Relaxed crystal structures

Ba2SrTe3 (Immm), relaxed in r2SCAN:
{"group": "Immm", "cell": {"a": 4.905, "b": 6.963, "c": 14.739}, "sites": [["Ba", "4i", 0, 0, 0.3324], ["Sr", "2a", 0, 0, 0], ["Te", "2d", 0.5, 0, 0.5], ["Te", "4j", 0.5, 0, 0.1593]]}

Ba2BeTe3 (Pnma), relaxed in r2SCAN:
{"group": "Pnma", "cell": {"a": 13.286, "b": 4.568, "c": 13.86}, "sites": [["Ba", "4c", 0.178, 0.25, 0.4796], ["Ba", "4c", 0.5154, 0.25, 0.6769], ["Be", "4c", 0.2566, 0.25, 0.1867], ["Te", "4c", 0.1344, 0.25, 0.0548], ["Te", "4c", 0.4346, 0.25, 0.1373], ["Te", "4c", 0.276, 0.25, 0.7831]]}

BaCa2Te3 (P-3m1), relaxed in r2SCAN:
{"group": "P-3m1", "cell": {"a": 4.666, "c": 11.482}, "sites": [["Ba", "1a", 0, 0, 0], ["Ca", "2d", "1/3", "2/3", 0.6562], ["Te", "2d", "1/3", "2/3", 0.1894], ["Te", "1b", 0, 0, 0.5]]}

BaMg2Te3 (Cmcm), relaxed in r2SCAN:
{"group": "Cmcm", "cell": {"a": 4.538, "b": 15.241, "c": 11.22}, "sites": [["Ba", "4c", 0, 0.7557, 0.25], ["Mg", "4a", 0, 0, 0], ["Mg", "4c", 0, 0.4736, 0.25], ["Te", "8f", 0, 0.3683, 0.0527], ["Te", "4c", 0, 0.0773, 0.25]]}

BaCaMgTe3 (Pnma), relaxed in r2SCAN:
{"group": "Pnma", "cell": {"a": 12.022, "b": 4.608, "c": 15.329}, "sites": [["Ba", "4c", 0.7812, 0.25, -0.0056], ["Ca", "4c", 0.0252, 0.25, 0.7416], ["Mg", "4c", 0.2281, 0.25, 0.2248], ["Te", "4c", 0.0407, 0.25, 0.12], ["Te", "4c", 0.4033, 0.25, 0.1099], ["Te", "4c", 0.272, 0.25, 0.8307]]}

BaBeTe2 (C2/c), relaxed in r2SCAN:
{"group": "C2/c", "cell": {"a": 7.65, "b": 12.452, "c": 5.801, "beta": 112}, "sites": [["Ba", "4e", 0, 0.3652, 0.25], ["Be", "4e", 0, 0.9936, 0.25], ["Te", "8f", 0.2005, 0.1133, 0.117]]}

BaCaZnTe3 (Pnma), relaxed in r2SCAN:
{"group": "Pnma", "cell": {"a": 11.971, "b": 4.512, "c": 15.064}, "sites": [["Ba", "4c", 0.7788, 0.25, 0.9984], ["Ca", "4c", 0.0202, 0.25, 0.7414], ["Zn", "4c", 0.2353, 0.25, 0.2154], ["Te", "4c", 0.0487, 0.25, 0.1194], ["Te", "4c", 0.4063, 0.25, 0.1062], ["Te", "4c", 0.2668, 0.25, 0.8212]]}

BaSrZnTe3 (Pnma), relaxed in r2SCAN:
{"group": "Pnma", "cell": {"a": 12.593, "b": 4.579, "c": 15.013}, "sites": [["Ba", "4c", 0.7941, 0.25, 1.0024], ["Sr", "4c", 0.0195, 0.25, 0.7296], ["Zn", "4c", 0.2326, 0.25, 0.2111], ["Te", "4c", 0.0498, 0.25, 0.1207], ["Te", "4c", 0.3871, 0.25, 0.0937], ["Te", "4c", 0.2624, 0.25, 0.8178]]}

Li2BaTe2 (Pnma), relaxed in r2SCAN:
{"group": "Pnma", "cell": {"a": 10.833, "b": 4.593, "c": 11.838}, "sites": [["Ba", "4c", 0.2454, 0.25, 0.3118], ["Li", "4c", 0.0493, 0.25, 0.5942], ["Li", "4c", 0.0797, 0.25, 0.0465], ["Te", "4c", 0.4891, 0.25, 0.675], ["Te", "4c", 0.3301, 0.25, 0.0264]]}

Li3Ba2AgTe4 (Pmc21), relaxed in r2SCAN:
{"group": "Pmc2_1", "cell": {"a": 4.592, "b": 11.85, "c": 10.911}, "sites": [["Ba", "2a", 0, 0.0615, 0.2454], ["Ba", "2b", 0.5, 0.4405, 0.7553], ["Ag", "2a", 0, 0.3487, 0.0508], ["Li", "2b", 0.5, 0.1601, 0.952], ["Li", "2a", 0, 0.799, 0.0784], ["Li", "2b", 0.5, 0.7052, 0.9247], ["Te", "2a", 0, 0.4209, 0.4859], ["Te", "2b", 0.5, 0.0723, 0.5109], ["Te", "2a", 0, 0.7766, 0.326], ["Te", "2b", 0.5, 0.7253, 0.6767]]}

BaCaMgTe3 (Pnma), relaxed in r2SCAN:
{"group": "Pnma", "cell": {"a": 10.565, "b": 4.634, "c": 17.194}, "sites": [["Ba", "4c", 0.0586, 0.25, 0.6939], ["Ca", "4c", 0.2973, 0.25, 0.4598], ["Mg", "4c", 0.1347, 0.25, 0.133], ["Te", "4c", 0.0067, 0.25, 0.899], ["Te", "4c", 0.1992, 0.25, 0.2869], ["Te", "4c", 0.3512, 0.25, 0.0445]]}

BaCaMgTe3 (R3m), relaxed in r2SCAN:
{"group": "R3m", "cell": {"a": 4.705, "c": 34.94}, "sites": [["Ba", "3a", 0, 0, 0.4002], ["Ca", "3a", 0, 0, 0.1799], ["Mg", "3a", 0, 0, 0.6316], ["Te", "3a", 0, 0, -0.0013], ["Te", "3a", 0, 0, 0.7906], ["Te", "3a", 0, 0, 0.5558]]}
